Relaxed structures: In(101) on LiF(001) (rock salt structure)

The metal film is strained to fit the substrate, and the learned potential PET-MAD placed it. DFT then relaxed the substrate's upper half and the film's two nearest planes, with the rest of the film rigid.

The strained film alone (24 In atoms), relaxed in r2SCAN+rVV10:
24
Lattice="2.8095 5.619 0 -8.4285 2.8095 0 0 0 30.4994" pbc="T T F"
In -7.372 4.513 16.691
In -4.107 4.523 16.699
In -0.85 4.527 16.723
In -2.695 7.333 16.746
In -2.215 1.703 16.756
In -5.991 7.327 16.757
In -0.617 1.02 19.411
In -5.769 3.834 19.389
In -2.505 3.836 19.4
In 0.777 3.821 19.398
In -4.369 6.64 19.41
In -1.083 6.635 19.402
In -7.342 2.847 22.019
In -4.065 2.847 22.019
In -0.787 2.847 22.019
In -5.938 5.656 22.019
In -2.66 5.656 22.019
In 0.618 5.656 22.019
In -5.792 2.001 24.718
In -2.515 2.001 24.718
In 0.763 2.001 24.718
In -4.387 4.811 24.718
In -1.11 4.811 24.718
In 2.168 4.811 24.718

The substrate's slab alone (35 F and 35 Li atoms), relaxed in r2SCAN+rVV10:
70
Lattice="2.8095 5.619 0 -8.4285 2.8095 0 0 0 30.4994" pbc="T T F"
F -4.215 1.407 5.5
F -1.405 1.407 5.5
F -7.024 4.216 5.5
F -4.215 4.216 5.5
F -1.405 4.216 5.5
F 1.404 4.216 5.5
F -4.215 7.026 5.5
Li 0 0.003 5.559
Li -5.619 2.812 5.559
Li -2.809 2.812 5.559
Li 0 2.812 5.559
Li -5.619 5.622 5.559
Li -2.809 5.622 5.559
Li 0 5.622 5.559
F 0 0.002 7.512
Li -4.214 1.407 7.5
Li -1.404 1.407 7.5
F -5.619 2.812 7.512
F -2.809 2.812 7.512
F 0 2.812 7.512
Li -7.023 4.216 7.5
Li -4.214 4.216 7.5
Li -1.404 4.216 7.5
Li 1.405 4.216 7.5
F -5.619 5.621 7.512
F -2.809 5.621 7.512
F 0 5.621 7.512
Li -4.214 7.026 7.5
Li 0 0 9.497
F -4.214 1.405 9.497
F -1.405 1.405 9.497
Li -5.619 2.809 9.497
Li -2.81 2.809 9.497
Li 0 2.809 9.497
F -7.024 4.214 9.497
F -4.214 4.214 9.497
F -1.405 4.214 9.497
F 1.405 4.214 9.497
Li -5.619 5.619 9.497
Li -2.809 5.619 9.497
Li 0 5.619 9.497
F -4.214 7.024 9.497
Li -1.407 1.402 11.489
F -5.622 2.807 11.477
F -2.812 2.807 11.477
F -0.003 2.807 11.477
Li -7.027 4.211 11.489
Li -4.217 4.211 11.489
Li -1.407 4.211 11.489
Li 1.402 4.211 11.489
F -5.622 5.616 11.477
F -2.812 5.616 11.477
F -0.003 5.616 11.477
F 2.807 5.616 11.477
Li -4.217 7.021 11.489
Li -1.408 7.021 11.489
Li -5.623 2.808 13.426
Li -2.814 2.808 13.426
Li -0.004 2.808 13.426
Li -5.623 5.617 13.426
Li -2.814 5.617 13.426
Li -0.004 5.617 13.426
Li 2.805 5.617 13.426
F -1.407 1.398 13.485
F -7.026 4.208 13.485
F -4.216 4.208 13.485
F -1.407 4.208 13.485
F 1.403 4.208 13.485
F -4.216 7.017 13.485
F -1.407 7.017 13.485

The strained film alone (24 In atoms), relaxed in r2SCAN+rVV10:
24
Lattice="2.8095 5.619 0 -8.4285 2.8095 0 0 0 30.4994" pbc="T T F"
In -5.282 2.714 15.804
In -2.004 2.714 15.804
In 1.274 2.714 15.804
In -3.877 5.523 15.804
In -0.599 5.523 15.804
In 2.679 5.523 15.804
In -3.794 1.923 18.494
In -0.516 1.923 18.494
In -5.667 4.732 18.494
In -2.389 4.732 18.494
In 0.888 4.732 18.494
In -4.262 7.541 18.494
In -2.171 1.025 21.12
In -7.322 3.835 21.12
In -4.044 3.835 21.12
In -0.766 3.835 21.12
In -5.917 6.644 21.12
In -2.639 6.644 21.12
In -5.771 2.989 23.819
In -2.494 2.989 23.819
In 0.784 2.989 23.819
In -4.367 5.799 23.819
In -1.089 5.799 23.819
In 2.189 5.799 23.819
